Relaxed point defects in GaLiHgS3 (Cc)

Each is one defect in a periodic cell, named by the atoms that it adds and removes. Nearby atoms may have rearranged, and its site needn't be the most stable one. Unless it was free, the lattice is the bulk crystal's, which may come from another functional.

One S vacancy (Ga12Hg12Li12S35, charge +2), loosely relaxed in r2SCAN:
71
Lattice="-11.9037 0 -0.0034 -5.9519 -10.3158 -0.0017 -0.0411 0 12.8282" pbc="T T T"
Hg -15.803 -8.059 0.003
Li -7.902 -7.976 0.025
Li -13.844 -4.548 0.049
Li -7.898 -1.106 0.059
S -11.968 -7.881 2.263
S -6.08 -4.446 2.271
S -12.035 -0.997 2.252
S -7.763 -7.974 2.414
S -13.726 -4.585 2.44
S -7.813 -1.18 2.467
S -15.968 -8.186 2.615
S -9.991 -4.782 2.555
S -4.059 -1.351 2.564
Li -13.861 -9.208 2.77
Hg -9.829 -9.191 3.021
Ga -6.028 -9.19 3.103
Ga -11.948 -5.75 3.101
Hg -3.966 -5.674 3.116
Hg -9.97 -2.314 3.11
Ga -6.019 -2.321 3.141
Li -1.946 -2.324 3.225
Li -7.894 -5.744 3.285
S -6.167 -9.363 5.446
S -12.032 -5.836 5.468
S -6.023 -2.413 5.476
S -1.817 -2.345 5.613
S -10.144 -9.162 5.674
S -7.808 -5.749 5.676
S -4.12 -5.552 5.732
S -10.059 -2.077 5.709
Li -8.044 -8.08 6.357
Ga -6.055 -4.525 6.366
Ga -12.003 -1.159 6.405
Li -13.909 -4.584 6.459
Hg -9.821 -4.469 6.469
Li -7.937 -1.442 6.489
Hg -4.661 -7.781 6.621
Ga -11.408 -7.649 6.551
Hg -3.855 -1.355 6.595
S -11.944 -7.856 8.699
S -6.059 -4.432 8.694
S -12.018 -1.024 8.708
S -7.779 -8.053 8.755
S -13.773 -4.606 8.812
S -7.81 -1.143 8.795
S -15.987 -8.19 8.982
S -10.034 -4.734 9.004
S -4.093 -1.306 9.073
Li -13.856 -9.226 9.621
Ga -6.044 -9.21 9.59
Li -7.909 -5.786 9.599
Ga -11.999 -5.697 9.598
Li -1.966 -2.356 9.642
Ga -6.067 -2.307 9.59
Hg -9.789 -9.139 9.746
Hg -3.954 -5.642 9.726
Hg -9.897 -2.245 9.689
S -6.081 -9.291 11.903
S -12.025 -5.841 11.905
S -6.103 -2.418 11.909
S -13.749 -9.172 12.025
S -7.787 -5.757 11.989
S -1.831 -2.325 12.017
S -10.052 -9.027 12.249
S -10.044 -2.118 12.227
S -4.104 -5.562 12.25
Ga -11.997 -7.98 12.746
Ga -12.008 -1.122 12.75
Hg -9.844 -4.622 12.8
Ga -6.073 -4.56 12.763
Hg -3.929 -1.25 12.812

One S vacancy (Ga12Hg12Li12S35, charge -2), loosely relaxed in r2SCAN:
71
Lattice="-11.9037 0 -0.0034 -5.9519 -10.3158 -0.0017 -0.0411 0 12.8282" pbc="T T T"
Hg -15.79 -8.094 0.021
Li -8.018 -8.029 0.163
Hg -3.901 -1.066 0.326
S -12.073 -7.801 2.225
S -13.85 -4.515 2.273
S -6.109 -4.463 2.279
S -12.033 -1.016 2.268
S -7.806 -1.19 2.358
S -16.058 -8.194 2.57
S -8.023 -8.195 2.631
S -10.079 -4.733 2.552
S -4.174 -1.129 2.769
Li -13.855 -9.216 3.138
Ga -12.1 -5.674 3.058
Ga -6.107 -9.206 3.192
Li -7.964 -5.841 3.211
Hg -3.959 -5.672 3.208
Ga -6.034 -2.318 3.203
Li -2.067 -2.28 3.242
Hg -9.904 -2.24 3.212
Hg -9.899 -8.556 4.445
S -12.187 -5.66 5.396
S -5.926 -9.383 5.511
S -13.606 -9.201 5.535
S -5.984 -2.504 5.49
S -7.835 -5.869 5.638
S -1.558 -2.51 5.552
S -4.152 -5.652 5.775
S -9.823 -2.112 5.798
Ga -11.811 -7.87 5.977
Hg -3.287 -0.416 6.181
Hg -9.94 -4.629 6.281
Ga -6.103 -4.594 6.332
Ga -11.853 -1.251 6.317
Hg -15.669 -8.121 6.375
Li -7.791 -8.161 6.504
Li -14.039 -4.535 6.507
Li -7.702 -1.114 6.464
S -11.878 -7.884 8.429
S -6.128 -4.508 8.693
S -12.007 -1.057 8.673
S -7.84 -8.098 8.866
S -10.033 -4.766 8.909
S -13.786 -4.644 8.859
S -4.104 -1.45 8.854
S -7.788 -1.178 8.868
S -15.979 -8.263 8.967
Li -13.758 -9.174 9.523
Ga -11.966 -5.823 9.452
Hg -9.969 -9.39 9.588
Ga -6.05 -9.239 9.556
Hg -4.024 -5.77 9.595
Ga -6.008 -2.36 9.58
Hg -9.902 -2.305 9.602
Li -2.018 -2.336 9.628
Li -7.965 -5.83 9.66
S -12.035 -5.86 11.8
S -6.103 -9.288 11.909
S -6.054 -2.444 11.914
S -13.758 -9.159 11.96
S -1.95 -2.205 12.034
S -10.113 -8.993 12.135
S -7.826 -5.788 12.071
S -4.156 -5.602 12.173
S -10.1 -2.131 12.181
Li -13.944 -4.522 12.703
Ga -12.036 -7.957 12.782
Hg -9.92 -4.625 12.823
Ga -6.081 -4.56 12.782
Ga -12.046 -1.117 12.764
Li -7.941 -1.121 12.791

One S vacancy (Ga12Hg12Li12S35, charge -1, atomic moments summing to 0.6 μB), relaxed in r2SCAN:
71
Lattice="-11.9037 0 -0.0034 -5.9519 -10.3158 -0.0017 -0.0411 0 12.8282" pbc="T T T"
Hg -15.777 -8.088 0.001
Li -7.982 -8.014 0.197
Hg -3.869 -1.119 0.284
S -12.003 -7.85 2.267
S -13.802 -4.544 2.315
S -6.089 -4.454 2.257
S -12.04 -1.009 2.257
S -7.817 -1.174 2.358
S -10.05 -4.74 2.541
S -16.082 -8.195 2.559
S -8.062 -8.218 2.661
S -4.164 -1.15 2.743
Li -13.873 -9.197 3.129
Ga -12.044 -5.715 3.063
Ga -6.128 -9.203 3.19
Li -7.946 -5.846 3.188
Hg -3.952 -5.689 3.18
Hg -9.917 -2.251 3.173
Ga -6.046 -2.313 3.16
Li -2.045 -2.292 3.209
Hg -9.949 -8.859 4.433
S -12.083 -5.742 5.4
S -5.983 -9.329 5.521
S -13.642 -9.191 5.535
S -6.061 -2.47 5.475
S -7.816 -5.791 5.609
S -1.739 -2.35 5.59
S -4.115 -5.607 5.759
S -9.954 -2.103 5.765
Ga -11.824 -7.944 6.063
Hg -3.792 -0.826 6.21
Hg -9.9 -4.588 6.346
Ga -6.061 -4.58 6.338
Ga -11.934 -1.171 6.343
Hg -15.695 -8.078 6.402
Li -13.95 -4.537 6.445
Li -7.837 -1.112 6.433
Li -7.764 -8.017 6.477
S -11.874 -7.902 8.47
S -6.082 -4.479 8.681
S -12.005 -1.036 8.683
S -7.83 -8.089 8.825
S -13.747 -4.641 8.818
S -7.792 -1.166 8.832
S -10.007 -4.763 8.937
S -4.083 -1.363 8.867
S -15.972 -8.238 8.973
Ga -11.948 -5.815 9.469
Ga -6.01 -2.33 9.544
Li -13.771 -9.181 9.553
Ga -6.043 -9.216 9.56
Li -7.924 -5.822 9.648
Hg -3.97 -5.74 9.61
Hg -9.893 -2.288 9.621
Li -1.989 -2.344 9.605
Hg -9.939 -9.282 9.678
S -12.013 -5.876 11.815
S -6.098 -9.28 11.906
S -6.029 -2.427 11.877
S -13.732 -9.162 11.984
S -1.919 -2.232 12.015
S -7.796 -5.788 12.059
S -10.072 -9.003 12.186
S -4.118 -5.59 12.177
S -10.081 -2.128 12.183
Li -13.901 -4.532 12.74
Ga -12.003 -7.975 12.806
Hg -9.894 -4.63 12.807
Ga -6.054 -4.55 12.752
Ga -12.032 -1.114 12.751
Li -7.925 -1.123 12.79

One Hg vacancy (Ga12Hg11Li12S36, charge -2), relaxed in r2SCAN:
71
Lattice="-11.9037 0 -0.0034 -5.9519 -10.3158 -0.0017 -0.0411 0 12.8282" pbc="T T T"
Ga -11.961 -7.967 0.016
Li -13.868 -4.493 0.014
Li -7.881 -1.118 0.001
Hg -15.763 -8.094 0.063
Li -7.902 -7.977 0.141
Hg -9.833 -4.645 0.057
Hg -3.836 -1.081 0.317
S -11.938 -7.892 2.276
S -6.081 -4.49 2.265
S -11.991 -1 2.265
S -13.74 -4.538 2.413
S -7.794 -1.204 2.392
S -7.878 -8.136 2.466
S -15.905 -8.239 2.613
S -10.025 -4.765 2.597
S -4.134 -1.205 2.735
Ga -6.071 -9.12 3.093
Ga -12.006 -5.801 3.099
Ga -5.993 -2.34 3.138
Li -13.713 -9.238 3.22
Li -7.917 -5.916 3.202
Hg -3.928 -5.721 3.151
Hg -9.914 -2.266 3.177
Li -2.031 -2.256 3.246
S -6.032 -9.3 5.476
S -10.073 -8.881 5.534
S -12.064 -5.838 5.461
S -6.045 -2.431 5.483
S -13.725 -9.187 5.644
S -7.772 -5.746 5.627
S -1.853 -2.285 5.665
S -4.097 -5.579 5.761
S -10.042 -2.138 5.777
Ga -11.935 -7.998 6.327
Hg -9.902 -4.652 6.346
Ga -6.028 -4.544 6.345
Ga -11.982 -1.111 6.337
Hg -3.881 -0.883 6.261
Hg -15.822 -8.073 6.393
Li -7.988 -8.046 6.355
Li -13.909 -4.544 6.437
Li -7.91 -1.139 6.423
S -12.021 -7.878 8.679
S -6.074 -4.455 8.691
S -12.011 -1.009 8.688
S -7.836 -8.076 8.785
S -13.768 -4.589 8.837
S -7.813 -1.175 8.831
S -4.106 -1.327 8.891
S -15.999 -8.201 8.987
S -10.051 -4.771 8.956
Li -13.864 -9.207 9.617
Ga -6.061 -9.187 9.565
Ga -12.002 -5.762 9.571
Li -7.936 -5.805 9.6
Hg -3.967 -5.716 9.646
Hg -9.918 -2.296 9.634
Ga -6.026 -2.316 9.575
Li -2.005 -2.298 9.62
Hg -9.937 -9.206 9.686
S -6.069 -9.28 11.898
S -12.039 -5.836 11.896
S -6.019 -2.416 11.9
S -13.723 -9.166 12.007
S -7.798 -5.739 11.999
S -1.899 -2.224 12.02
S -10.059 -8.974 12.192
S -4.107 -5.586 12.21
S -10.069 -2.137 12.194
Ga -6.055 -4.55 12.762
Ga -12.015 -1.11 12.774

One Hg vacancy (Ga12Hg11Li12S36, charge -1, atomic moments summing to 0.6 μB), relaxed in r2SCAN:
71
Lattice="-11.9037 0 -0.0034 -5.9519 -10.3158 -0.0017 -0.0411 0 12.8282" pbc="T T T"
Hg -15.746 -8.079 0.002
Ga -11.965 -7.96 0.018
Hg -9.856 -4.628 0.029
Li -7.885 -1.12 -0.002
Hg -3.885 -1.12 0.273
S -11.908 -7.904 2.28
S -6.098 -4.496 2.281
S -12.029 -1.012 2.266
S -7.631 -7.954 2.368
S -13.739 -4.562 2.391
S -7.789 -1.19 2.391
S -15.934 -8.192 2.581
S -10.057 -4.739 2.58
S -4.101 -1.269 2.713
Ga -12.01 -5.811 3.106
Li -13.72 -9.228 3.211
Ga -5.956 -9.23 3.175
Hg -3.927 -5.651 3.197
Hg -9.886 -2.256 3.213
Ga -6.006 -2.329 3.162
Li -7.99 -5.754 3.3
Li -2.009 -2.32 3.263
S -6.058 -9.301 5.487
S -10.057 -8.892 5.505
S -12.067 -5.842 5.457
S -6.057 -2.424 5.49
S -13.716 -9.188 5.625
S -7.79 -5.749 5.666
S -1.865 -2.298 5.666
S -4.113 -5.575 5.775
S -10.045 -2.132 5.787
Ga -11.922 -8 6.312
Ga -11.997 -1.134 6.348
Hg -3.877 -0.885 6.283
Hg -15.777 -8.048 6.421
Li -8.006 -8.037 6.401
Li -13.917 -4.553 6.446
Hg -9.928 -4.644 6.378
Ga -6.043 -4.535 6.365
Li -7.914 -1.129 6.438
S -12.013 -7.89 8.662
S -6.086 -4.459 8.703
S -12.021 -1.014 8.685
S -7.841 -8.078 8.808
S -13.768 -4.603 8.834
S -7.813 -1.172 8.837
S -4.104 -1.343 8.892
S -16.001 -8.203 8.992
S -10.05 -4.77 8.971
Li -13.859 -9.208 9.612
Ga -6.062 -9.196 9.556
Ga -12.001 -5.774 9.561
Li -7.938 -5.809 9.613
Hg -3.973 -5.709 9.644
Hg -9.916 -2.296 9.629
Ga -6.033 -2.319 9.574
Li -2.002 -2.316 9.617
Hg -9.947 -9.226 9.663
S -6.06 -9.284 11.894
S -12.038 -5.845 11.888
S -6.043 -2.427 11.901
S -13.715 -9.173 12.007
S -7.809 -5.744 12.02
S -1.902 -2.231 12.017
S -10.081 -9.011 12.192
S -4.112 -5.579 12.213
S -10.068 -2.129 12.199
Ga -12.02 -1.116 12.747
Li -7.975 -8.019 12.805
Ga -6.059 -4.555 12.771
Li -13.907 -4.502 12.822

One Ga vacancy (Ga11Hg12Li12S36, charge -3), loosely relaxed in r2SCAN:
71
Lattice="-11.9037 0 -0.0034 -5.9519 -10.3158 -0.0017 -0.0411 0 12.8282" pbc="T T T"
Li -13.858 -4.521 0.02
Ga -11.992 -1.155 0.007
Li -7.907 -1.105 0.032
Li -7.882 -7.98 0.1
Hg -9.742 -4.634 0.1
Hg -3.834 -1.212 0.177
Hg -15.723 -8.209 0.322
S -12.169 -7.824 2.248
S -12.045 -0.832 2.203
S -5.981 -4.44 2.267
S -7.691 -8.096 2.394
S -13.642 -4.4 2.437
S -7.868 -1.175 2.426
S -9.941 -4.775 2.637
S -16.168 -8.167 2.697
S -4.149 -1.212 2.66
Hg -9.837 -8.781 3.037
Hg -3.58 -5.914 3.049
Ga -11.944 -5.7 3.132
Ga -6.079 -2.317 3.113
Hg -10.2 -2.171 3.07
Li -14.043 -9.185 3.244
Li -7.778 -5.916 3.188
Li -1.909 -2.093 3.269
S -6.129 -9.371 5.473
S -11.995 -5.842 5.473
S -6.084 -2.441 5.471
S -7.74 -5.785 5.648
S -13.799 -9.135 5.66
S -10.095 -8.969 5.733
S -1.827 -2.329 5.693
S -10.071 -2.118 5.745
S -4.05 -5.583 5.76
Hg -16.098 -8.119 6.303
Ga -12.023 -7.99 6.342
Ga -5.969 -4.581 6.325
Hg -9.777 -4.533 6.339
Hg -3.917 -1.107 6.279
Li -7.9 -8.089 6.431
Ga -11.996 -1.051 6.404
Li -7.956 -1.109 6.387
Li -13.892 -4.587 6.454
S -12.021 -7.89 8.694
S -6.037 -4.465 8.685
S -12.013 -1.056 8.748
S -7.811 -8.087 8.842
S -13.772 -4.631 8.846
S -7.824 -1.207 8.807
S -4.11 -1.325 8.925
S -16.004 -8.232 8.952
S -10.028 -4.797 8.953
Li -13.896 -9.227 9.563
Ga -6.031 -9.233 9.619
Ga -11.986 -5.76 9.569
Li -7.901 -5.8 9.593
Ga -6.037 -2.334 9.561
Li -2.008 -2.34 9.589
Hg -9.912 -9.19 9.673
Hg -3.961 -5.804 9.704
Hg -9.92 -2.325 9.672
S -6.048 -9.33 11.899
S -11.993 -5.84 11.901
S -6.055 -2.418 11.889
S -13.758 -9.159 11.959
S -7.75 -5.731 11.986
S -1.883 -2.296 11.967
S -10.072 -9.007 12.216
S -4.079 -5.612 12.231
S -10.065 -2.171 12.204
Ga -12.023 -7.987 12.754
Ga -6.007 -4.557 12.795

One Ga vacancy (Ga11Hg12Li12S36, charge -2, atomic moments summing to 0.6 μB), loosely relaxed in r2SCAN:
71
Lattice="-11.9037 0 -0.0034 -5.9519 -10.3158 -0.0017 -0.0411 0 12.8282" pbc="T T T"
Li -13.855 -4.571 0.017
Li -7.915 -1.101 0.029
Hg -9.778 -4.634 0.093
Hg -3.829 -1.235 0.102
Hg -15.77 -8.163 0.289
S -12.084 -0.907 2.184
S -12.02 -7.897 2.3
S -7.71 -7.854 2.264
S -5.988 -4.362 2.27
S -13.703 -4.546 2.427
S -7.866 -1.124 2.424
S -16.416 -8.143 2.638
S -9.984 -4.744 2.632
S -4.089 -1.231 2.631
Hg -3.784 -5.877 3.112
Ga -11.951 -5.75 3.142
Ga -6.071 -2.24 3.137
Hg -10.164 -2.115 3.118
Li -14.106 -9.139 3.204
Hg -9.651 -8.998 3.187
Li -1.892 -2.241 3.226
Li -7.803 -5.704 3.256
S -6.14 -9.346 5.48
S -11.977 -5.85 5.48
S -6.078 -2.409 5.481
S -13.802 -9.112 5.609
S -7.75 -5.767 5.66
S -1.804 -2.337 5.655
S -10.055 -2.103 5.748
S -10.059 -8.99 5.763
S -4.059 -5.572 5.77
Hg -16.083 -8.123 6.336
Ga -12.018 -7.994 6.33
Ga -5.98 -4.561 6.332
Hg -3.886 -1.166 6.331
Li -13.875 -4.588 6.441
Hg -9.804 -4.531 6.367
Li -7.953 -1.069 6.398
Ga -11.994 -1.045 6.382
Li -7.881 -8.061 6.487
S -12.013 -7.909 8.685
S -6.042 -4.449 8.683
S -12.013 -1.057 8.724
S -13.761 -4.647 8.834
S -7.818 -1.179 8.814
S -7.8 -8.065 8.88
S -4.096 -1.33 8.944
S -15.989 -8.227 8.959
S -10.023 -4.803 8.965
Li -13.889 -9.217 9.618
Ga -6.017 -9.241 9.594
Ga -11.981 -5.779 9.569
Li -7.893 -5.782 9.627
Li -1.988 -2.361 9.586
Hg -9.921 -2.318 9.643
Ga -6.042 -2.321 9.558
Hg -9.908 -9.184 9.654
Hg -3.961 -5.781 9.688
S -6.017 -9.386 11.874
S -11.986 -5.868 11.907
S -6.065 -2.406 11.89
S -13.774 -9.138 12.023
S -7.759 -5.736 12.024
S -1.869 -2.35 11.96
S -10.066 -9.033 12.223
S -4.098 -5.603 12.222
S -10.048 -2.186 12.187
Li -7.862 -8.055 12.734
Ga -12.003 -7.998 12.8
Ga -6.014 -4.54 12.788
Ga -12.02 -1.213 12.818

One interstitial S atom (Ga12Hg12Li12S37, charge -2), loosely relaxed in r2SCAN:
73
Lattice="-11.9037 0 -0.0034 -5.9519 -10.3158 -0.0017 -0.0411 0 12.8282" pbc="T T T"
Li -13.957 -4.442 0.04
Li -7.577 -0.966 0.049
Hg -15.699 -8.009 0.059
S -11.152 -10.23 0.898
S -11.985 -0.994 2.25
S -12.129 -7.674 2.26
S -6.141 -4.424 2.291
S -7.807 -8.061 2.381
S -13.822 -4.45 2.419
S -7.78 -1.137 2.47
S -15.98 -8.15 2.606
S -10.083 -4.7 2.571
Hg -9.952 -9.259 3.05
Ga -6.03 -9.183 3.138
Li -13.816 -9.152 3.212
Li -7.995 -5.794 3.193
Ga -12.069 -5.631 3.151
Hg -4.008 -5.602 3.191
Hg -9.844 -2.251 3.24
Ga -6.077 -2.347 3.313
Li -1.789 -2.355 3.432
S -3.994 -1.596 3.376
S -6.052 -9.332 5.472
S -12.103 -5.784 5.482
S -13.777 -9.154 5.603
S -7.889 -5.871 5.6
S -6.374 -2.548 5.626
S -10.121 -8.927 5.675
S -4.188 -5.539 5.775
S -1.732 -2.347 5.82
S -10.007 -2.161 5.815
Hg -4.023 -1.153 6.087
Ga -12.04 -7.93 6.344
Li -7.976 -8.114 6.415
Hg -15.847 -8.004 6.402
Ga -6.19 -4.664 6.403
Ga -11.91 -1.133 6.426
Hg -9.914 -4.661 6.463
Li -13.964 -4.584 6.483
Li -8.019 -1.053 6.498
S -12.037 -7.868 8.63
S -6.226 -4.63 8.725
S -11.92 -1.032 8.745
S -7.839 -8.234 8.761
S -13.824 -4.641 8.839
S -4.148 -1.519 8.76
S -7.821 -1.189 8.844
S -15.977 -8.197 8.965
S -10.096 -4.786 9.019
Li -13.841 -9.193 9.535
Ga -6.023 -9.192 9.547
Ga -6.116 -2.475 9.508
Li -1.948 -2.348 9.457
Ga -12.056 -5.797 9.64
Hg -4.014 -5.723 9.689
Hg -9.864 -2.343 9.727
Hg -9.95 -9.653 9.798
Li -8.139 -6.056 9.754
S -9.929 -8.011 11.527
S -6.001 -2.476 11.77
S -6.013 -9.253 11.901
S -13.753 -9.063 11.897
S -12.23 -5.732 11.937
S -1.645 -2.257 11.9
S -7.827 -5.685 12.106
S -4.148 -5.535 12.242
S -9.881 -2.093 12.281
Hg -3.487 -1.039 12.712
Ga -11.852 -8.123 12.751
Li -7.905 -7.971 12.817
Hg -10.059 -4.685 12.78
Ga -6.094 -4.491 12.768
Ga -11.817 -1.061 12.754

One interstitial S atom (Ga12Hg12Li12S37, charge -1, atomic moments summing to 0.7 μB), loosely relaxed in r2SCAN:
73
Lattice="-11.9037 0 -0.0034 -5.9519 -10.3158 -0.0017 -0.0411 0 12.8282" pbc="T T T"
Hg -15.686 -8.029 0.026
Li -13.965 -4.458 0.052
Li -7.572 -1.049 0.08
S -5.107 -0.012 0.993
S -12.001 -0.992 2.241
S -12.119 -7.686 2.273
S -6.114 -4.412 2.278
S -7.783 -8.024 2.368
S -13.851 -4.468 2.433
S -7.836 -1.147 2.478
S -15.977 -8.169 2.588
S -10.091 -4.722 2.566
Ga -6.029 -9.184 3.139
Li -13.845 -9.168 3.215
Hg -9.972 -8.912 3.195
Li -7.966 -5.758 3.177
Hg -4.029 -5.653 3.211
Ga -12.08 -5.613 3.174
S -4.107 -1.369 3.166
Hg -9.899 -2.278 3.251
Ga -6.121 -2.341 3.287
Li -1.894 -2.289 3.299
S -6.077 -9.325 5.465
S -12.093 -5.801 5.499
S -13.763 -9.172 5.6
S -7.881 -5.823 5.581
S -6.242 -2.519 5.607
S -1.816 -2.329 5.691
S -10.107 -8.932 5.762
S -4.17 -5.582 5.784
S -10.058 -2.164 5.811
Hg -4.004 -1.139 6.15
Hg -15.84 -8.057 6.428
Li -7.956 -8.054 6.442
Ga -12.06 -7.939 6.383
Ga -6.151 -4.665 6.394
Ga -11.977 -1.13 6.386
Hg -9.909 -4.66 6.494
Li -13.969 -4.575 6.459
Li -8.007 -1.088 6.465
S -12.051 -7.888 8.669
S -6.214 -4.622 8.709
S -11.965 -1.048 8.706
S -7.858 -8.222 8.79
S -13.825 -4.645 8.818
S -4.143 -1.519 8.798
S -7.822 -1.198 8.821
S -15.974 -8.225 8.983
S -10.093 -4.801 9.039
Ga -6.035 -9.211 9.538
Ga -6.121 -2.474 9.514
Li -1.957 -2.366 9.474
Li -13.841 -9.228 9.594
Ga -12.066 -5.795 9.622
Li -8.103 -6.031 9.746
Hg -4.02 -5.729 9.665
Hg -9.883 -2.329 9.688
Hg -9.965 -9.616 9.765
S -9.924 -8.117 11.649
S -5.978 -2.489 11.772
S -5.991 -9.278 11.888
S -12.222 -5.726 11.936
S -1.597 -2.301 11.885
S -13.686 -9.131 11.979
S -7.815 -5.717 12.106
S -4.133 -5.566 12.228
S -9.866 -2.107 12.252
Hg -3.43 -1.082 12.688
Ga -11.889 -7.99 12.751
Li -7.858 -7.999 12.823
Hg -10.016 -4.672 12.775
Ga -6.08 -4.514 12.752
Ga -11.794 -1.076 12.751

One interstitial Hg atom (Ga12Hg13Li12S36, charge +2), loosely relaxed in r2SCAN:
73
Lattice="-11.9037 0 -0.0034 -5.9519 -10.3158 -0.0017 -0.0411 0 12.8282" pbc="T T T"
Li -7.988 -7.99 0.021
Li -13.883 -4.538 0.048
S -12.034 -0.937 2.201
S -7.352 -0.896 2.2
S -11.986 -7.928 2.254
S -6.069 -4.437 2.256
Hg -9.657 -1.115 2.28
S -7.89 -8.051 2.389
S -10.059 -4.86 2.417
S -13.735 -4.655 2.423
S -16.019 -8.207 2.534
S -3.947 -1.372 2.547
Li -7.921 -5.801 3.08
Ga -6.111 -9.093 3.166
Li -13.838 -9.033 3.246
Ga -12.003 -5.856 3.157
Hg -3.958 -5.712 3.219
Ga -5.881 -2.362 3.156
Li -1.895 -2.428 3.23
Hg -9.95 -9.226 3.277
Hg -10.056 -3.338 4.207
S -6.046 -2.386 5.445
S -6.054 -9.257 5.472
S -11.903 -5.845 5.488
S -7.742 -5.698 5.49
S -13.751 -9.11 5.586
S -1.769 -2.296 5.589
S -10.048 -9.01 5.8
S -4.072 -5.537 5.765
S -9.982 -2.065 6.131
Ga -5.999 -4.518 6.332
Ga -11.991 -7.974 6.355
Li -7.922 -7.981 6.364
Li -13.819 -4.562 6.388
Hg -3.857 -1.184 6.418
Ga -12.014 -1.047 6.377
Li -7.812 -1.004 6.424
Hg -15.817 -8.007 6.466
Hg -9.613 -5.067 6.891
S -6.134 -4.436 8.644
S -12.027 -7.841 8.679
S -12.114 -0.919 8.701
S -7.878 -7.95 8.761
S -13.803 -4.573 8.777
S -7.757 -1.073 8.811
S -16.033 -8.154 8.989
S -4.081 -1.316 8.958
S -10.104 -4.666 9.201
Ga -6.12 -9.083 9.532
Ga -6.032 -2.312 9.521
Hg -9.929 -2.033 9.483
Li -13.888 -9.126 9.587
Hg -9.934 -9.146 9.585
Ga -12.098 -5.74 9.596
Hg -4.002 -5.655 9.6
Li -2.001 -2.341 9.623
Li -7.932 -5.758 9.721
S -6.061 -2.422 11.839
S -6.154 -9.207 11.86
S -12.057 -5.804 11.921
S -13.791 -9.073 11.961
S -1.897 -2.306 12.007
S -10.1 -8.983 12.148
S -7.82 -5.731 12.101
S -10.083 -1.975 12.15
S -4.119 -5.527 12.168
Hg -9.886 -4.451 12.505
Ga -12.112 -1.037 12.623
Li -7.833 -1.023 12.609
Ga -12.023 -7.961 12.75
Hg -15.883 -7.989 12.78
Ga -6.049 -4.526 12.75
Hg -3.971 -1.117 12.804

One interstitial Hg atom (Ga12Hg13Li12S36, charge +1, atomic moments summing to 0.7 μB), loosely relaxed in r2SCAN:
73
Lattice="-11.9037 0 -0.0034 -5.9519 -10.3158 -0.0017 -0.0411 0 12.8282" pbc="T T T"
Hg -15.854 -8.01 -0.002
Li -7.989 -7.943 0.038
Li -13.883 -4.53 0.038
Hg -3.895 -1.142 0.018
S -7.167 -0.772 2.046
S -12.149 -0.886 2.143
S -6.052 -4.378 2.247
S -12.01 -7.948 2.263
Hg -9.557 -1.254 2.294
S -7.838 -7.96 2.414
S -13.717 -4.647 2.42
S -10.034 -4.995 2.467
S -15.997 -8.196 2.56
S -3.833 -1.366 2.582
Ga -6.096 -9.122 3.124
Ga -5.848 -2.26 3.085
Hg -9.892 -9.194 3.196
Li -13.836 -9.115 3.249
Ga -12.007 -5.876 3.161
Li -7.857 -5.742 3.156
Hg -3.962 -5.686 3.191
Li -1.801 -2.419 3.251
Hg -9.997 -3.214 4.125
S -6.077 -2.365 5.398
S -6.053 -9.303 5.453
S -11.971 -5.874 5.498
S -7.758 -5.701 5.541
S -13.773 -9.158 5.608
S -1.791 -2.311 5.623
S -4.094 -5.534 5.747
S -10.054 -8.997 5.763
Ga -6.017 -4.495 6.312
S -10.037 -2.186 6.277
Hg -15.853 -8.013 6.423
Ga -12.007 -8.009 6.355
Li -7.917 -7.99 6.362
Li -13.856 -4.572 6.411
Hg -3.896 -1.161 6.368
Ga -12.019 -1.078 6.411
Li -7.884 -1.059 6.456
Hg -9.754 -5.015 6.793
S -6.116 -4.413 8.632
S -12.028 -7.859 8.681
S -12.126 -0.914 8.732
S -7.882 -7.947 8.762
S -13.789 -4.592 8.793
S -7.781 -1.085 8.846
S -4.084 -1.299 8.927
S -16.047 -8.146 8.965
S -10.09 -4.717 9.193
Ga -6.125 -9.077 9.539
Ga -6.024 -2.295 9.517
Hg -9.951 -2.113 9.522
Li -13.907 -9.121 9.56
Hg -9.925 -9.146 9.618
Ga -12.081 -5.758 9.618
Hg -4.004 -5.659 9.614
Li -2.017 -2.34 9.595
Li -7.923 -5.742 9.694
S -6.031 -2.412 11.827
S -6.162 -9.187 11.858
S -13.813 -9.05 11.925
S -12.056 -5.821 11.939
S -1.886 -2.307 11.965
S -7.835 -5.689 12.076
S -10.099 -8.991 12.176
S -4.129 -5.533 12.176
S -10.098 -1.98 12.176
Li -7.838 -1.014 12.55
Ga -12.129 -1.017 12.649
Ga -6.058 -4.513 12.747
Hg -9.915 -4.448 12.678
Ga -12.04 -7.98 12.759
